Relaxed structures: Fm-3m Cu(111) on Pc Ag2ZnSiS4(010)

18 cells of Cu(111) on 2 of Ag2ZnSiS4(010), with [10-1] along [101]; the film is strained by +3.8% and −2.4% in the plane and −0.2% along its normal. The learned potential PET-MAD placed the film on the substrate, for up to three pairs of terminations. DFT then relaxed up to 6 Å on each side of the interface, with the rest of the substrate held and the rest of the film rigid, and the same atoms of each slab alone.

The interface (Ag24Cu108S48Si12Zn12), relaxed in r2SCAN+rVV10:
204
Lattice="-0.0649 7.8577 0 -12.8041 0 0 0 0 43.2" pbc="T T F"
S -9.111 6.219 6.673
S -2.709 6.219 6.673
S -8.763 1.838 6.997
S -2.361 1.838 6.997
S -11.722 0.064 7.599
S -5.319 0.064 7.599
Ag -6.874 5.83 7.552
Ag -0.472 5.83 7.552
Zn -6.648 1.883 7.737
Zn -0.246 1.883 7.737
Si -9.566 0.031 7.812
Si -3.163 0.031 7.812
Ag -9.454 4.118 8.025
Ag -3.052 4.118 8.025
S -12.057 3.829 8.37
S -5.655 3.829 8.37
S -9.016 7.838 9.899
S -2.614 7.838 9.899
Ag -6.467 7.834 9.953
Ag -0.065 7.834 9.953
Si -12.796 3.986 10.376
Si -6.394 3.986 10.376
S -8.525 4.074 10.445
S -2.123 4.074 10.445
Ag -9.718 1.981 11.21
Ag -3.316 1.981 11.21
S -11.953 5.757 11.2
S -5.551 5.757 11.2
Zn -9.613 5.993 11.15
Zn -3.211 5.993 11.15
S -12.208 2.172 11.345
S -5.806 2.172 11.345
S -9.026 6.128 13.422
S -2.624 6.128 13.422
S -8.75 1.79 13.579
S -2.348 1.79 13.579
Zn -6.426 2.027 13.595
Zn -0.024 2.027 13.595
Ag -6.543 5.905 13.556
Ag -0.141 5.905 13.556
S -11.713 0.139 14.347
S -5.311 0.139 14.347
Si -9.587 0.037 14.446
Si -3.185 0.037 14.446
Ag -9.635 3.929 14.65
Ag -3.233 3.929 14.65
S -12.156 3.872 14.822
S -5.754 3.872 14.822
S -8.988 7.801 16.473
S -2.586 7.801 16.473
Ag -6.402 0 16.645
Ag 0 0 16.645
Si -12.821 3.966 16.849
Si -6.419 3.966 16.849
S -8.544 4.068 16.948
S -2.143 4.068 16.948
Ag -9.712 1.976 17.739
Ag -3.31 1.976 17.739
S -11.983 5.719 17.716
S -5.581 5.719 17.716
Zn -9.659 5.955 17.7
Zn -3.257 5.955 17.7
S -12.194 2.199 17.873
S -5.792 2.199 17.873
S -9.048 6.167 19.918
S -2.621 6.196 19.915
Ag -0.133 6.215 20.024
S -8.761 1.812 20.102
S -2.329 1.838 20.094
Zn -6.432 1.996 20.111
Zn -12.785 2.077 20.15
Ag -6.552 6.036 20.062
Si -9.604 0.062 20.971
Si -3.193 0.095 20.953
S -5.329 0.182 21.03
Ag -3.261 3.994 21.047
S -11.727 0.262 21.149
Ag -9.648 3.974 21.107
S -5.761 3.908 21.241
S -12.159 4.069 21.218
S -8.852 7.691 22.927
S -2.557 7.791 22.956
Si -12.777 4.182 23.248
Si -6.374 3.893 23.273
S -2.097 4.186 23.301
S -8.496 3.947 23.374
Ag -6.316 0.047 23.547
Ag -0.084 0.258 23.774
S -5.508 5.628 24.205
Ag -9.457 1.748 24.337
S -11.922 2.526 24.31
S -11.912 5.854 24.302
Ag -2.665 1.992 24.366
S -5.562 2.265 24.42
Zn -9.258 5.931 24.414
Zn -3.091 6.04 24.417
Cu -0.033 1.988 26.344
Cu -6.419 5.936 26.325
Cu -6.347 0.659 26.409
Cu -10.626 3.215 26.394
Cu -6.349 3.282 26.442
Cu -12.757 4.649 26.419
Cu -8.517 4.583 26.435
Cu -4.218 4.691 26.445
Cu -12.796 7.237 26.426
Cu -8.542 7.249 26.422
Cu -2.064 0.624 26.477
Cu -10.579 0.651 26.509
Cu -4.189 2.005 26.492
Cu -2.104 3.371 26.493
Cu -10.618 5.904 26.465
Cu -4.21 7.254 26.475
Cu -8.443 1.98 26.616
Cu -2.096 5.945 26.583
Cu -12.138 0.705 28.442
Cu -12.158 3.302 28.434
Cu -5.765 4.631 28.433
Cu -5.782 7.227 28.427
Cu -7.845 0.647 28.521
Cu -3.601 0.699 28.514
Cu -10.004 2.002 28.518
Cu -5.744 1.989 28.495
Cu -1.474 2.001 28.464
Cu -7.855 3.34 28.506
Cu -3.632 3.342 28.492
Cu -10.044 4.581 28.463
Cu -1.46 4.614 28.512
Cu -12.166 5.931 28.478
Cu -7.898 5.92 28.455
Cu -3.636 5.93 28.538
Cu -10.056 7.223 28.523
Cu -1.492 7.253 28.545
Cu -9.384 0.696 30.538
Cu -5.128 0.683 30.531
Cu -0.845 0.715 30.537
Cu -11.528 2.009 30.513
Cu -7.262 2.005 30.53
Cu -2.995 2.017 30.523
Cu -9.398 3.319 30.531
Cu -5.145 3.326 30.526
Cu -0.865 3.307 30.525
Cu -11.555 4.615 30.526
Cu -7.277 4.63 30.531
Cu -3.005 4.622 30.545
Cu -9.425 5.912 30.516
Cu -5.166 5.933 30.517
Cu -0.882 5.928 30.541
Cu -7.3 7.226 30.529
Cu -3.035 7.248 30.541
Cu -11.586 7.253 30.529
Cu -10.912 0.706 32.569
Cu -6.644 0.706 32.569
Cu -2.377 0.706 32.569
Cu -8.789 2.016 32.569
Cu -4.521 2.016 32.569
Cu -0.253 2.016 32.569
Cu -10.934 3.326 32.569
Cu -6.666 3.326 32.569
Cu -2.398 3.326 32.569
Cu -8.811 4.635 32.569
Cu -4.543 4.635 32.569
Cu -0.275 4.635 32.569
Cu -10.956 5.945 32.569
Cu -6.688 5.945 32.569
Cu -2.42 5.945 32.569
Cu -8.833 7.255 32.569
Cu -4.565 7.255 32.569
Cu -0.296 7.255 32.569
Cu -12.422 0.713 34.594
Cu -8.153 0.713 34.594
Cu -3.885 0.713 34.594
Cu -10.298 2.023 34.594
Cu -6.03 2.023 34.594
Cu -1.762 2.023 34.594
Cu -12.443 3.332 34.594
Cu -8.175 3.332 34.594
Cu -3.907 3.332 34.594
Cu -10.32 4.642 34.594
Cu -6.052 4.642 34.594
Cu -1.784 4.642 34.594
Cu -12.465 5.952 34.594
Cu -8.197 5.952 34.594
Cu -3.929 5.952 34.594
Cu -10.342 7.261 34.594
Cu -6.074 7.261 34.594
Cu -1.806 7.261 34.594
Cu -9.657 0.723 36.61
Cu -5.389 0.723 36.61
Cu -1.121 0.723 36.61
Cu -11.802 2.032 36.61
Cu -7.533 2.032 36.61
Cu -3.265 2.032 36.61
Cu -9.678 3.342 36.61
Cu -5.41 3.342 36.61
Cu -1.142 3.342 36.61
Cu -11.823 4.651 36.61
Cu -7.555 4.651 36.61
Cu -3.287 4.651 36.61
Cu -9.7 5.961 36.61
Cu -5.432 5.961 36.61
Cu -1.164 5.961 36.61
Cu -11.845 7.271 36.61
Cu -7.577 7.271 36.61
Cu -3.309 7.271 36.61

The strained slab of Fm-3m Cu(111) alone (Cu108), relaxed in r2SCAN+rVV10:
108
Lattice="-0.0649 7.8577 0 -12.8041 0 0 0 0 24" pbc="T T F"
Cu -10.636 0.674 6.913
Cu -6.368 0.674 6.913
Cu -2.1 0.674 6.913
Cu -12.781 1.983 6.913
Cu -8.513 1.983 6.913
Cu -4.245 1.983 6.913
Cu -10.658 3.293 6.913
Cu -6.39 3.293 6.913
Cu -2.122 3.293 6.913
Cu -12.803 4.603 6.913
Cu -8.535 4.603 6.913
Cu -4.267 4.603 6.913
Cu -10.68 5.912 6.913
Cu -6.412 5.912 6.913
Cu -2.143 5.912 6.913
Cu -12.824 7.222 6.913
Cu -8.556 7.222 6.913
Cu -4.288 7.222 6.913
Cu -12.135 0.681 8.937
Cu -7.867 0.681 8.937
Cu -3.599 0.681 8.937
Cu -10.012 1.991 8.937
Cu -5.744 1.991 8.937
Cu -1.476 1.991 8.937
Cu -12.157 3.301 8.937
Cu -7.889 3.301 8.937
Cu -3.621 3.301 8.937
Cu -10.034 4.61 8.937
Cu -5.766 4.61 8.937
Cu -1.498 4.61 8.937
Cu -12.179 5.92 8.937
Cu -7.911 5.92 8.937
Cu -3.643 5.92 8.937
Cu -10.056 7.229 8.937
Cu -5.787 7.229 8.937
Cu -1.519 7.229 8.937
Cu -9.376 0.688 10.976
Cu -5.108 0.688 10.976
Cu -0.84 0.688 10.976
Cu -11.521 1.997 10.976
Cu -7.253 1.997 10.976
Cu -2.985 1.997 10.976
Cu -9.398 3.307 10.976
Cu -5.13 3.307 10.976
Cu -0.862 3.307 10.976
Cu -11.543 4.617 10.976
Cu -7.275 4.617 10.976
Cu -3.007 4.617 10.976
Cu -9.419 5.926 10.976
Cu -5.152 5.926 10.976
Cu -0.883 5.926 10.976
Cu -11.564 7.236 10.976
Cu -7.296 7.236 10.976
Cu -3.028 7.236 10.976
Cu -10.891 0.697 13.009
Cu -6.623 0.697 13.009
Cu -2.355 0.697 13.009
Cu -8.768 2.007 13.009
Cu -4.5 2.007 13.009
Cu -0.232 2.007 13.009
Cu -10.913 3.316 13.009
Cu -6.645 3.316 13.009
Cu -2.377 3.316 13.009
Cu -8.79 4.626 13.009
Cu -4.522 4.626 13.009
Cu -0.254 4.626 13.009
Cu -10.935 5.936 13.009
Cu -6.667 5.936 13.009
Cu -2.399 5.936 13.009
Cu -8.812 7.245 13.009
Cu -4.543 7.245 13.009
Cu -0.275 7.245 13.009
Cu -12.4 0.704 15.035
Cu -8.132 0.704 15.035
Cu -3.864 0.704 15.035
Cu -10.277 2.013 15.035
Cu -6.009 2.013 15.035
Cu -1.741 2.013 15.035
Cu -12.422 3.323 15.035
Cu -8.154 3.323 15.035
Cu -3.886 3.323 15.035
Cu -10.299 4.632 15.035
Cu -6.031 4.632 15.035
Cu -1.763 4.632 15.035
Cu -12.444 5.942 15.035
Cu -8.176 5.942 15.035
Cu -3.908 5.942 15.035
Cu -10.32 7.252 15.035
Cu -6.052 7.252 15.035
Cu -1.784 7.252 15.035
Cu -9.636 0.713 17.05
Cu -5.367 0.713 17.05
Cu -1.099 0.713 17.05
Cu -11.78 2.023 17.05
Cu -7.512 2.023 17.05
Cu -3.244 2.023 17.05
Cu -9.657 3.332 17.05
Cu -5.389 3.332 17.05
Cu -1.121 3.332 17.05
Cu -11.802 4.642 17.05
Cu -7.534 4.642 17.05
Cu -3.266 4.642 17.05
Cu -9.679 5.952 17.05
Cu -5.411 5.952 17.05
Cu -1.143 5.952 17.05
Cu -11.824 7.261 17.05
Cu -7.556 7.261 17.05
Cu -3.288 7.261 17.05
